Relaxed point defects in HfSn2Ba3O9 (P4/mmm)

Each is one defect in a periodic cell, named by the atoms that it adds and removes. Nearby atoms may have rearranged, and its site needn't be the most stable one. Unless it was free, the lattice is the bulk crystal's, which may come from another functional.

Ba in place of one Hf atom (Ba25Hf7O72Sn16, charge -2), loosely relaxed in r2SCAN:
120
Lattice="8.3076 8.3076 0 -8.3076 8.3076 0 0 0 12.4006" pbc="T T T"
O 0.53 2.366 0.002
O -2.06 3.91 0.001
Hf 0.012 4.213 -0.001
Hf 4.154 4.154 0
O 2.124 4.508 -0.001
O -3.777 6.182 0.001
O 4.386 6.244 0.002
O 2.039 8.144 0.001
Ba -8.276 8.299 0
Hf -4.086 8.299 -0.001
Hf 4.105 8.322 -0.001
O -2.029 8.48 0.001
O 0.17 10.342 0
O -4.401 10.37 -0.001
O 3.811 10.432 0
O -2.126 12.099 0
Hf -0.009 12.406 0
O 2.067 12.7 -0.001
Ba 2.072 2.082 2.13
O 4.15 4.149 2.082
O -0.012 4.205 2.099
Ba -6.229 6.233 2.133
Ba -2.062 6.232 2.093
Ba 2.078 6.24 2.093
Ba 6.239 6.239 2.122
O -4.1 8.325 2.098
O -0.002 8.305 2.086
O 4.118 8.295 2.101
Ba -2.075 10.374 2.092
Ba 2.069 10.385 2.093
Ba 6.232 10.368 2.12
O 0.02 12.42 2.099
O 4.149 12.463 2.08
O 8.258 8.303 2.349
O 2.084 4.109 4.138
Sn -4.152 4.153 4.135
Sn 0 4.17 4.149
Sn 4.154 4.154 4.137
O -4.197 6.224 4.132
O 0.058 6.242 4.149
Sn -4.14 8.309 4.147
Sn 0.001 8.308 4.137
O 2.066 8.366 4.133
O -0.056 10.375 4.14
O 4.199 10.391 4.135
Sn 0.001 12.446 4.149
O -2.083 12.504 4.13
O -0.043 2.118 4.235
O -2.082 4.216 4.152
O 4.093 6.224 4.153
O -6.195 8.35 4.209
O -2.067 8.251 4.154
Sn 4.137 8.308 4.151
O -4.095 10.39 4.16
O 2.084 12.402 4.161
O 6.187 8.265 4.278
Sn 8.304 8.307 4.251
O 0.043 14.498 4.251
Ba -2.1 2.101 6.2
Ba 2.098 2.097 6.2
O -4.148 4.154 6.198
O 0.01 4.236 6.2
O 4.16 4.158 6.2
Ba -6.202 6.212 6.2
Ba -2.069 6.237 6.201
Ba 2.071 6.236 6.201
O -8.268 8.318 6.201
O -4.091 8.289 6.199
O 0.009 8.312 6.198
O 4.043 8.32 6.2
Ba -2.071 10.374 6.199
Ba 2.068 10.378 6.2
O -0.02 12.371 6.2
Ba -2.102 14.51 6.199
O 6.187 8.265 8.13
O -0.042 2.118 8.16
O -2.082 4.215 8.246
O 4.093 6.225 8.244
O -2.067 8.249 8.241
O -6.192 8.349 8.187
Sn 4.136 8.308 8.249
Sn 8.305 8.307 8.15
O -4.093 10.391 8.238
O 2.085 12.401 8.238
O 0.043 14.498 8.15
O 2.083 4.109 8.262
Sn -4.151 4.153 8.261
Sn 0 4.17 8.25
Sn 4.153 4.154 8.263
O -4.197 6.224 8.266
O 0.059 6.242 8.251
Sn -4.139 8.309 8.252
Sn 0 8.308 8.259
O 2.065 8.368 8.263
O -0.058 10.374 8.257
O 4.2 10.391 8.267
Sn 0.001 12.444 8.251
O -2.083 12.506 8.27
O 8.271 8.308 10.052
Ba 2.07 2.081 10.269
O -4.158 4.157 10.317
O -0.013 4.2 10.3
O 4.153 4.151 10.318
Ba -6.23 6.234 10.265
Ba -2.062 6.23 10.306
Ba 2.078 6.24 10.306
Ba 6.236 6.239 10.279
O -4.094 8.324 10.301
O -0.002 8.307 10.31
O 4.113 8.292 10.299
Ba -2.076 10.373 10.307
Ba 2.069 10.385 10.307
Ba 6.236 10.373 10.278
O 0.021 12.418 10.3
Hf -4.148 4.159 12.398
O -0.164 6.274 12.397
O -5.923 7.747 12.397
Hf 0.003 8.307 12.399
O 5.957 8.819 12.395
O -0.546 14.247 12.399

Ba in place of one Hf atom (Ba25Hf7O72Sn16, charge -1, atomic moments summing to 0.9 μB), loosely relaxed in r2SCAN:
120
Lattice="8.3076 8.3076 0 -8.3076 8.3076 0 0 0 12.4006" pbc="T T T"
O 0.479 2.296 0
Hf -4.15 4.155 -0.001
Hf -0.007 4.223 -0.001
Hf 4.153 4.156 -0.001
O 2.095 4.389 -0.001
O -3.826 6.187 -0.001
O 4.307 6.233 -0.001
O -0.134 6.252 0
O -5.946 7.852 0
O 2.024 8.167 -0.001
Hf -4.076 8.299 -0.001
Hf 0.003 8.307 -0.001
Hf 4.085 8.317 -0.001
O -2.018 8.45 -0.001
O 5.958 8.752 -0.001
O -4.304 10.382 -0.001
O 0.14 10.362 -0.001
O 3.836 10.428 -0.001
O -2.09 12.227 -0.001
Hf 0.014 12.387 -0.001
O 2.059 12.692 0
O -4.155 4.155 2.077
O -0.011 4.186 2.086
O 4.152 4.152 2.076
Ba -6.218 6.242 2.139
Ba -2.072 6.232 2.111
Ba 2.079 6.235 2.102
Ba 6.212 6.245 2.147
O -4.091 8.322 2.099
O -0.002 8.307 2.082
O 4.104 8.295 2.101
Ba -6.214 10.373 2.14
Ba -2.076 10.382 2.104
Ba 2.078 10.381 2.11
Ba 6.226 10.371 2.133
O 0.018 12.43 2.085
O 8.281 8.305 2.341
O 2.083 4.129 4.131
Sn -4.152 4.153 4.136
O -2.082 4.188 4.147
Sn -0.001 4.162 4.144
Sn 4.154 4.154 4.136
O -4.17 6.226 4.132
O 0.033 6.236 4.137
O 4.116 6.224 4.147
Sn 0.001 8.308 4.138
O 2.065 8.335 4.14
O -4.116 10.391 4.148
O -0.031 10.379 4.136
O 4.172 10.39 4.133
O 2.084 12.429 4.15
O -2.081 12.484 4.128
Sn 0.002 12.453 4.144
Sn -0.001 0 4.242
O -0.018 2.11 4.226
O -6.191 8.332 4.207
Sn -4.133 8.308 4.151
O -2.064 8.281 4.15
Sn 4.133 8.307 4.154
O 6.189 8.283 4.243
O 0.021 14.505 4.23
Ba -2.102 2.103 6.199
Ba 2.102 2.101 6.199
O -4.15 4.154 6.2
O 0.007 4.223 6.2
Ba -6.205 6.207 6.199
Ba -2.065 6.233 6.199
Ba 2.068 6.234 6.2
O -8.285 8.31 6.199
O -4.089 8.298 6.199
O 0.004 8.307 6.2
O 4.062 8.316 6.199
Ba -2.066 10.382 6.199
Ba 2.065 10.381 6.199
O -0.011 12.388 6.199
O -4.151 12.462 6.2
Ba -2.103 14.51 6.199
Sn -0.001 0 8.156
O -0.018 2.11 8.172
O -6.191 8.332 8.191
Sn -4.133 8.308 8.248
O -2.064 8.281 8.249
Sn 4.133 8.307 8.245
O 6.189 8.283 8.155
O 2.084 12.429 8.249
O 0.022 14.504 8.168
O 2.083 4.128 8.268
Sn -4.152 4.153 8.263
O -2.082 4.188 8.253
Sn -0.001 4.162 8.255
Sn 4.154 4.154 8.264
O -4.17 6.226 8.267
O 0.033 6.236 8.262
O 4.115 6.223 8.252
Sn 0.001 8.307 8.262
O 2.065 8.335 8.26
O -4.116 10.391 8.251
O -0.031 10.379 8.263
O 4.172 10.39 8.266
O -2.081 12.484 8.271
Sn 0.002 12.452 8.255
O 8.283 8.304 10.057
O -4.156 4.155 10.322
O -0.01 4.186 10.313
O 4.152 4.152 10.323
Ba -6.217 6.242 10.26
Ba -2.072 6.232 10.289
Ba 2.079 6.235 10.297
Ba 6.211 6.245 10.252
O -4.091 8.321 10.3
O -0.001 8.307 10.318
O 4.105 8.295 10.298
Ba -6.214 10.373 10.259
Ba -2.076 10.382 10.295
Ba 2.078 10.381 10.289
Ba 6.226 10.37 10.266
O 0.019 12.43 10.313
O -2.057 3.928 12.399
Ba -8.297 8.299 12.399
O -0.505 14.311 12.399

Ba in place of one Sn atom (Ba25Hf8O72Sn15, charge -2), loosely relaxed in r2SCAN:
120
Lattice="8.3076 8.3076 0 -8.3076 8.3076 0 0 0 12.4006" pbc="T T T"
Hf -4.155 4.154 -0.001
Hf 4.154 4.153 0
O 0.094 16.519 1.796
O -0.003 4.266 2.039
O -4.063 8.309 2.038
O 4.049 8.31 2.04
Ba -2.089 10.394 2.05
Ba 2.085 10.397 2.05
O -0.003 12.369 2.038
Ba -2.08 2.079 2.115
O -4.145 4.146 2.058
O 4.154 4.153 2.058
Ba -2.089 6.223 2.051
Ba 2.086 6.22 2.051
O -0.001 8.307 2.071
Ba -6.235 10.371 2.114
Ba -2.064 14.541 2.111
Ba 2.065 14.549 2.112
O 0 2.368 4.114
O -2.101 4.209 4.129
O 2.098 4.211 4.13
Sn 4.153 4.155 4.135
Sn -0.001 4.286 4.136
O -4.104 6.209 4.128
O 4.098 6.208 4.126
O -0.004 6.282 4.136
O -5.953 8.312 4.143
Sn -4.034 8.308 4.138
O -2.034 8.307 4.133
Sn -0.005 8.31 4.135
O 2.023 8.309 4.128
Sn 4.018 8.308 4.137
O 5.936 8.309 4.136
Ba 8.289 8.318 4.141
O -0.005 10.339 4.129
O -4.1 10.408 4.129
O 4.098 10.408 4.129
Sn -0.001 12.337 4.138
O -2.1 12.411 4.126
O 2.098 12.404 4.128
Sn 4.152 12.462 4.136
O 0.002 14.257 4.149
Ba -2.071 2.07 6.185
O -4.152 4.153 6.213
O -0.004 4.247 6.235
O 4.158 4.157 6.212
Ba -6.242 6.241 6.182
Ba -2.092 6.217 6.231
Ba 2.089 6.216 6.231
Ba 6.238 6.237 6.184
O -4.058 8.307 6.238
O 0.004 8.308 6.2
O 4.041 8.306 6.236
Ba -6.239 10.373 6.182
Ba -2.092 10.398 6.23
Ba 2.089 10.399 6.231
O -0.004 12.355 6.236
O -8.281 8.318 6.464
O -0.001 2.124 8.338
Sn -4.154 4.154 8.265
O -2.084 4.159 8.273
Sn 0 4.169 8.275
O 2.084 4.162 8.268
Sn 4.154 4.154 8.265
O -4.144 6.222 8.27
O 0.001 6.244 8.288
O 4.146 6.223 8.27
Sn -4.134 8.307 8.275
O -2.058 8.307 8.28
Sn 0.001 8.306 8.265
O 2.062 8.306 8.297
Sn 4.139 8.307 8.273
O 6.186 8.306 8.314
O -4.147 10.392 8.27
O 0.001 10.366 8.286
O 4.149 10.391 8.27
Sn 0.001 12.442 8.272
O -2.084 12.454 8.272
O 2.085 12.452 8.268
O 0 14.489 8.328
Sn -8.305 8.305 8.352
O -6.179 8.306 8.351
Ba -2.096 2.094 10.306
O -4.154 4.153 10.325
O 0.002 4.206 10.326
O 4.152 4.154 10.325
Ba -6.212 6.211 10.307
Ba -2.067 6.239 10.314
Ba 2.07 6.237 10.315
O -4.074 8.307 10.321
O -0.002 8.307 10.323
O 4.111 8.306 10.324
O 8.293 8.308 10.287
Ba -6.209 10.402 10.307
Ba -2.068 10.375 10.314
Ba 2.07 10.377 10.315
O 0.002 12.391 10.319
Ba -2.093 14.518 10.306
Hf 0.001 0 12.311
O -0.003 2.097 12.348
O -6.198 8.313 12.284
O -0.005 14.506 12.286
O -2.079 4.154 12.392
Hf 0.001 4.161 12.395
O 2.08 4.155 12.395
O -4.148 6.226 12.394
O 0.001 6.242 12.369
O 4.154 6.227 12.394
Hf -4.148 8.308 12.389
O -2.063 8.306 12.377
Hf 0 8.307 12.391
O 2.067 8.306 12.37
Hf 4.149 8.307 12.395
O 6.211 8.312 12.353
O -4.147 10.388 12.392
O 0.001 10.371 12.372
O 4.152 10.387 12.393
O -2.08 12.456 12.392
Hf 0.001 12.457 12.389
O 2.081 12.456 12.395

Ba in place of one Sn atom (Ba25Hf8O72Sn15, charge -1, atomic moments summing to 0.9 μB), loosely relaxed in r2SCAN:
120
Lattice="8.3076 8.3076 0 -8.3076 8.3076 0 0 0 12.4006" pbc="T T T"
O 0.124 16.468 1.836
O -0.004 4.26 2.045
O -4.074 8.311 2.04
O 4.048 8.312 2.042
Ba -2.082 10.389 2.05
O -0.004 12.388 2.039
O -4.142 4.14 2.057
O 4.153 4.151 2.057
Ba -6.211 6.212 2.118
Ba -2.085 6.229 2.055
Ba 2.081 6.226 2.056
O 0 8.305 2.067
Ba -6.211 10.389 2.116
Ba 2.077 10.391 2.052
Ba 6.205 10.405 2.113
Ba -2.089 14.52 2.11
O 0 2.365 4.101
Sn -4.155 4.155 4.136
O -2.098 4.21 4.129
O 2.096 4.209 4.129
Sn 4.153 4.155 4.134
Sn -0.002 4.293 4.141
O -4.11 6.208 4.126
O 4.101 6.208 4.125
O -0.003 6.284 4.139
O -5.954 8.318 4.148
Sn -4.028 8.307 4.138
O -2.035 8.308 4.13
Sn -0.006 8.31 4.136
O 2.021 8.311 4.131
Sn 4.01 8.308 4.138
O 5.935 8.308 4.124
Ba 8.289 8.32 4.132
O -0.006 10.339 4.124
O -4.103 10.409 4.13
O 4.104 10.408 4.13
Sn -0.001 12.333 4.133
O -2.097 12.411 4.125
O 2.096 12.404 4.127
O -0.002 14.262 4.161
Ba -2.09 2.091 6.175
O -4.149 4.151 6.213
O -0.004 4.228 6.235
O 4.16 4.158 6.212
Ba -6.22 6.231 6.171
Ba -2.084 6.225 6.226
Ba 2.082 6.223 6.227
Ba 6.216 6.223 6.174
O -4.073 8.308 6.238
O 0.002 8.311 6.201
O 4.06 8.308 6.235
Ba -6.22 10.391 6.174
Ba -2.085 10.39 6.224
Ba 2.082 10.391 6.224
O -0.004 12.375 6.232
O -8.248 8.309 6.431
O -0.002 2.106 8.32
Sn -4.154 4.155 8.266
O -2.082 4.152 8.272
Sn 0.001 4.166 8.274
O 2.083 4.156 8.265
Sn 4.154 4.154 8.265
O -4.15 6.224 8.268
O 0 6.24 8.289
O 4.153 6.225 8.269
O -6.2 8.306 8.345
Sn -4.137 8.307 8.274
O -2.063 8.308 8.282
Sn 0 8.307 8.264
O 2.066 8.308 8.299
Sn 4.141 8.307 8.272
O 6.204 8.308 8.295
O -4.155 10.391 8.267
O 0.001 10.373 8.283
O 4.156 10.39 8.269
Sn 0.001 12.447 8.271
O -2.082 12.462 8.269
O 2.083 12.46 8.263
O -0.003 14.512 8.316
Sn -0.002 0.004 8.355
Ba -2.097 2.098 10.311
Ba 2.099 2.097 10.309
O 0.003 4.18 10.327
O 4.151 4.155 10.324
Ba -6.211 6.21 10.31
Ba -2.066 6.241 10.312
Ba 2.067 6.24 10.312
O -4.097 8.307 10.32
O -0.003 8.308 10.321
O 4.136 8.307 10.323
O 8.284 8.317 10.309
Ba -2.066 10.373 10.313
Ba 2.066 10.373 10.313
O 0.003 12.412 10.316
O 4.152 12.461 10.324
Ba -2.096 14.516 10.31
O -6.21 8.313 12.306
Hf 8.305 8.306 12.311
O -0.005 14.514 12.303
O -0.003 2.084 12.391
O -2.079 4.15 12.393
Hf -4.155 4.154 12.396
Hf 0 4.159 12.398
O 2.079 4.151 12.398
Hf 4.154 4.153 12.397
O -4.154 6.227 12.397
O 0.001 6.237 12.369
O 4.157 6.228 12.396
Hf -4.147 8.308 12.39
O -2.068 8.306 12.375
Hf -0.001 8.307 12.388
O 2.069 8.305 12.365
Hf 4.147 8.307 12.397
O 6.22 8.311 12.39
O -4.154 10.387 12.393
O 0.001 10.375 12.372
O 4.155 10.387 12.392
O -2.08 12.46 12.393
Hf 0 12.454 12.388
O 2.08 12.461 12.398

Hf in place of one O atom (Ba24Hf9O71Sn16, charge +2), loosely relaxed in r2SCAN:
120
Lattice="8.3076 8.3076 0 -8.3076 8.3076 0 0 0 12.4006" pbc="T T T"
O -4.157 6.23 0.014
O 4.151 6.229 0.015
O -2.089 8.332 0.018
O 4.106 10.383 0.01
O -2.088 12.434 0.019
O -0.059 4.376 1.91
Ba -6.196 10.383 1.852
Ba 6.073 10.383 1.948
O -0.057 16.391 1.911
Ba 2.036 6.241 2.005
Ba 6.124 6.157 1.98
Ba -2.184 6.305 1.979
O 4.09 8.305 2.041
O 4.091 12.461 2.04
Ba 2.036 14.525 2.003
O 4.078 4.082 2.08
O -0.019 8.254 2.054
O -4.23 8.376 2.08
Ba -2.06 10.382 2.052
Ba 2.026 10.383 2.052
O -0.02 12.513 2.054
Sn -0.309 4.256 3.885
Sn 7.999 8.204 3.885
O -2.296 4.485 4.105
O 3.832 6.12 4.107
O -4.476 6.339 4.107
O 6.011 7.975 4.105
O -2.089 8.108 4.097
Sn -0.044 8.292 4.114
Sn 4.021 8.253 4.1
O 2.003 8.389 4.099
O -0.127 10.383 4.091
O 4.205 10.383 4.104
O 2.002 12.378 4.099
Sn -0.044 12.474 4.114
Sn 4.021 12.513 4.1
O -2.089 12.657 4.097
O 0.119 6.184 4.228
Sn -4.146 8.381 4.156
O -3.74 10.383 4.242
Sn -4.146 12.386 4.156
O 0.119 14.583 4.229
O 2.148 3.52 4.311
O -6.16 8.937 4.311
Hf 0.806 2.075 4.951
Ba 2.069 6.172 6.211
Ba 6.188 6.205 6.215
Ba -6.24 6.287 6.213
Ba -2.121 6.254 6.214
O -0.015 8.325 6.179
O 4.076 8.276 6.174
Ba -1.94 10.382 6.249
Ba 2.025 10.383 6.173
Ba 5.973 10.383 6.215
O -0.016 12.441 6.179
O 4.076 12.49 6.174
O 0.179 0.596 6.279
O 0.179 3.552 6.279
O -4.044 8.28 6.278
O -4.044 12.486 6.278
Ba -5.592 10.383 6.779
O 0.002 6.143 8.098
O 0.002 14.622 8.099
O -2.075 4.066 8.161
Sn 0.033 8.273 8.243
Sn 4.139 8.309 8.247
O 6.232 8.393 8.162
O 4.087 10.383 8.211
Sn 0.033 12.492 8.243
Sn 4.14 12.457 8.247
Sn 0.028 0.079 8.266
Sn 0.028 4.071 8.266
O 2.176 4.165 8.347
O -4.09 6.189 8.288
O 4.217 6.27 8.288
O -2.01 8.248 8.303
O 2.076 8.241 8.253
O -6.131 8.294 8.349
O 0.049 10.382 8.267
O -2.01 12.517 8.302
O 2.076 12.524 8.252
Sn -4.039 8.211 8.364
Sn -4.038 12.555 8.364
O -3.914 10.383 8.479
O 0.096 2.075 8.645
O -0.027 4.248 10.285
Ba -2.047 6.193 10.306
Ba 2.067 6.23 10.302
Ba 6.26 6.262 10.305
O 0.013 8.279 10.297
O 4.146 8.332 10.302
Ba 2.054 10.383 10.294
Ba 6.193 10.385 10.295
O 4.145 12.435 10.301
O 0.014 12.487 10.297
Ba 2.066 14.535 10.303
O -0.029 16.518 10.286
O -4.094 8.249 10.369
Ba -6.188 10.383 10.391
Ba -2 10.384 10.351
O -4.096 12.517 10.369
Hf -0.036 4.17 12.309
O -0.042 6.248 12.3
Hf 8.272 8.288 12.31
O -0.044 14.518 12.3
O 0 2.075 12.385
O -2.114 4.108 12.356
O 2.064 4.153 12.355
Hf 4.155 4.158 12.393
O -6.244 8.306 12.354
Hf -4.153 8.3 12.394
Hf -0.009 8.297 12.374
O 2.056 8.275 12.373
Hf 4.115 8.304 12.364
O 6.193 8.351 12.356
O -4.188 10.383 12.38
O 0.022 10.383 12.379
Hf -0.009 12.47 12.374
O 2.057 12.49 12.374
Hf 4.115 12.463 12.363

Hf in place of one O atom (Ba24Hf9O71Sn16, charge +4), loosely relaxed in r2SCAN:
120
Lattice="8.3076 8.3076 0 -8.3076 8.3076 0 0 0 12.4006" pbc="T T T"
O -2.103 8.25 0.019
Hf -0.044 8.281 0.013
O 6.183 8.252 0
O -4.135 10.37 0.031
O -0.039 10.375 0.001
Hf -0.028 12.464 0.01
O 2.042 4.086 0.087
O -0.032 6.168 0.126
O -6.267 8.356 0.091
O -0.009 14.585 0.171
Ba 5.631 10.314 1.498
Ba 2.106 6.273 2.031
O 4.115 8.249 2.036
Ba -5.978 10.385 2.022
Ba 1.967 10.359 2.037
O 4.07 12.458 2.021
Ba -2.122 14.484 1.987
Ba 2.123 14.484 2.041
O -0.172 3.65 2.052
Ba -2.093 6.189 2.079
O -4.138 8.274 2.095
O 0.006 8.306 2.092
Ba -2.045 10.351 2.092
O 0.006 12.394 2.08
O -4.093 12.498 2.088
O -0.004 0.664 2.336
Hf -0.806 2.35 3.354
O -2.143 3.63 3.98
O 3.902 10.346 4.036
O -0.187 14.48 4.005
O -4.003 6.166 4.144
O -0.143 6.206 4.071
O -6.21 8.229 4.14
Sn 4.132 8.334 4.124
O 6.46 8.958 4.114
O -2.016 12.31 4.148
Sn 0.017 12.397 4.141
Sn 4.098 12.4 4.104
O 2.334 4.594 4.187
O 4.551 6.339 4.164
O 2.083 8.113 4.168
Sn -4.099 8.287 4.152
Sn 0.021 8.292 4.159
O -2.049 8.357 4.163
O 0.119 10.346 4.173
O -4.241 10.395 4.154
Sn -4.01 12.503 4.163
O 2.058 12.586 4.157
Sn 0.101 16.372 4.231
Sn 0.411 4.361 4.468
O 0.026 0.115 6.191
O -4.086 4.109 6.178
O 0.021 8.247 6.225
O -4.163 8.299 6.208
O 4.232 8.359 6.194
Ba -2.046 10.363 6.231
Ba 2.059 10.376 6.228
O -4.085 12.477 6.229
O 0.002 12.492 6.2
Ba -6.147 6.173 6.26
Ba -2.082 6.267 6.269
Ba -6.087 10.352 6.326
Ba -2.069 14.485 6.304
O -0.027 4.291 6.38
Ba 2.197 6.351 6.361
Ba 6.166 10.412 6.451
O -4.179 6.233 8.245
O 2.078 12.447 8.234
O 0.038 14.559 8.226
O -0.007 2.076 8.321
O 2.105 4.127 8.288
Sn -4.163 4.164 8.259
O -2.081 4.169 8.34
O 4.166 6.237 8.276
Sn -8.286 8.311 8.286
O -6.223 8.341 8.271
Sn -4.139 8.3 8.289
O -2.079 8.276 8.277
Sn -0.002 8.305 8.295
O 2.091 8.337 8.279
Sn 4.163 8.31 8.27
O 6.254 8.303 8.289
O -4.129 10.373 8.266
O -0.025 10.383 8.275
O 4.169 10.386 8.298
Sn -4.13 12.455 8.291
O -2.062 12.484 8.304
Sn 0.006 12.463 8.267
Sn 0.023 4.176 8.359
O 0.036 6.249 8.366
Ba -2.088 6.241 10.318
Ba 2.044 6.202 10.31
O -4.179 8.308 10.345
O 4.151 8.255 10.297
Ba -6.206 10.38 10.322
Ba -2.066 10.379 10.321
Ba 2.016 10.385 10.296
Ba 6.195 10.389 10.273
O -4.17 12.435 10.343
O -0.001 12.516 10.334
O 4.095 12.51 10.292
Ba -2.072 14.513 10.305
Ba 2.048 14.545 10.288
O 0.022 4.172 10.364
O -0.024 8.294 10.357
O 0.016 16.539 10.353
O -0.127 2.047 12.245
O 3.96 10.36 12.223
Hf -0.011 0.032 12.337
Hf 4.044 8.189 12.282
Hf 4.052 12.54 12.295
O -2.15 4.144 12.355
Hf -0.032 4.102 12.369
O -4.23 6.243 12.384
O 4.082 6.188 12.362
O 2.03 8.238 12.378
Hf -4.154 8.297 12.397
Hf -4.155 12.435 12.391
O -2.096 12.495 12.389
O 2.026 12.498 12.374

Hf in place of one O atom (Ba24Hf9O71Sn16, charge +6), loosely relaxed in r2SCAN:
120
Lattice="8.3076 8.3076 0 -8.3076 8.3076 0 0 0 12.4006" pbc="T T T"
O 2.067 4.177 0.04
O -6.24 8.282 0.038
Hf 0.009 8.291 0.008
Hf 0.01 12.475 0.009
O -2.06 4.102 0.12
O 6.246 8.357 0.119
O -0.034 6.161 0.211
O -0.034 14.606 0.21
Ba -5.879 10.383 1.646
Ba 6.071 6.108 1.964
Ba -6.165 6.197 2.006
Ba 2.142 6.259 2.005
Ba -2.236 6.351 1.962
O -4.114 8.324 2.037
Ba -2.03 10.382 2.018
Ba 5.994 10.381 2.007
O -4.114 12.441 2.038
O -0.02 8.343 2.076
O 4.071 8.27 2.074
Ba 2.038 10.383 2.066
O -0.021 12.425 2.077
O 4.074 12.496 2.075
O 0.044 0.67 2.477
O 0.036 3.463 2.514
Hf 0.87 2.084 4.06
O 2.194 3.559 4.102
O -2.272 4.508 4.112
Sn -0.346 4.599 4.081
O 3.859 6.141 4.143
O -4.453 6.317 4.144
O 0.371 6.351 4.136
O -2.057 8.035 4.148
O 6.04 7.954 4.102
Sn 4.014 8.268 4.138
Sn -4.1 8.365 4.132
Sn -0.034 8.384 4.146
O -6.123 8.898 4.094
O 4.28 10.384 4.137
Sn -4.097 12.4 4.134
Sn -0.034 12.382 4.147
Sn 4.011 12.498 4.139
O -2.056 12.728 4.149
O 0.365 14.417 4.144
Sn -0.339 16.174 4.057
O 2.014 8.504 4.155
O -3.739 10.382 4.153
O -0.225 10.383 4.161
O 2.012 12.261 4.154
O 0.009 0.794 5.533
O 0.024 3.379 5.562
O -4.156 8.321 6.246
O -0.023 8.31 6.219
O 4.112 8.264 6.206
Ba 2.035 10.383 6.243
O -4.152 12.445 6.246
O -0.022 12.454 6.22
O 4.107 12.503 6.208
Ba 6.088 6.128 6.301
Ba -6.184 6.189 6.274
Ba -2.225 6.334 6.305
Ba 2.128 6.267 6.273
Ba -2.028 10.383 6.279
Ba 6.017 10.384 6.263
Ba -5.943 10.383 6.58
O -0.051 6.13 8.092
O -0.051 14.635 8.096
O -2.039 4.082 8.17
O 2.026 4.17 8.244
O -6.283 8.288 8.244
O 6.27 8.377 8.169
O 0.069 2.074 8.31
O -4.129 6.218 8.296
O 4.181 6.24 8.295
O 2.068 8.243 8.297
Sn -4.123 8.282 8.304
O -2.066 8.294 8.316
Sn 0.004 8.289 8.271
Sn 4.133 8.312 8.272
O 0.029 10.382 8.342
O 4.109 10.383 8.27
Sn -4.122 12.484 8.303
O -2.065 12.471 8.316
Sn 0.004 12.475 8.272
O 2.068 12.521 8.3
Sn 4.132 12.454 8.273
Sn -0.02 0.026 8.382
Sn -0.018 4.123 8.372
O -4.127 10.383 8.383
O -4.081 4.134 10.32
O 4.09 4.188 10.311
Ba -2.08 6.231 10.318
Ba 6.229 6.229 10.319
Ba 2.091 6.253 10.32
O 0.007 8.158 10.325
O -4.218 8.27 10.311
O 4.226 8.324 10.319
Ba -6.182 10.383 10.339
Ba -2.019 10.382 10.314
Ba 2.047 10.383 10.309
Ba 6.159 10.382 10.333
O 0.006 12.605 10.326
Ba 2.089 14.512 10.323
O -0.039 4.194 10.387
O 8.268 8.267 10.394
Hf -4.113 8.272 12.333
O -2.069 8.29 12.341
O -4.104 10.383 12.275
O 0.026 10.383 12.345
Hf -4.113 12.493 12.333
O -2.069 12.476 12.342
Hf -0.015 0.031 12.371
O 0.07 2.078 12.386
Hf -0.014 4.122 12.358
O -4.122 6.221 12.362
O 4.185 6.236 12.362
O 2.076 8.255 12.365
Hf 4.133 8.313 12.385
O 4.121 10.383 12.398
O 2.077 12.511 12.366
Hf 4.133 12.453 12.386
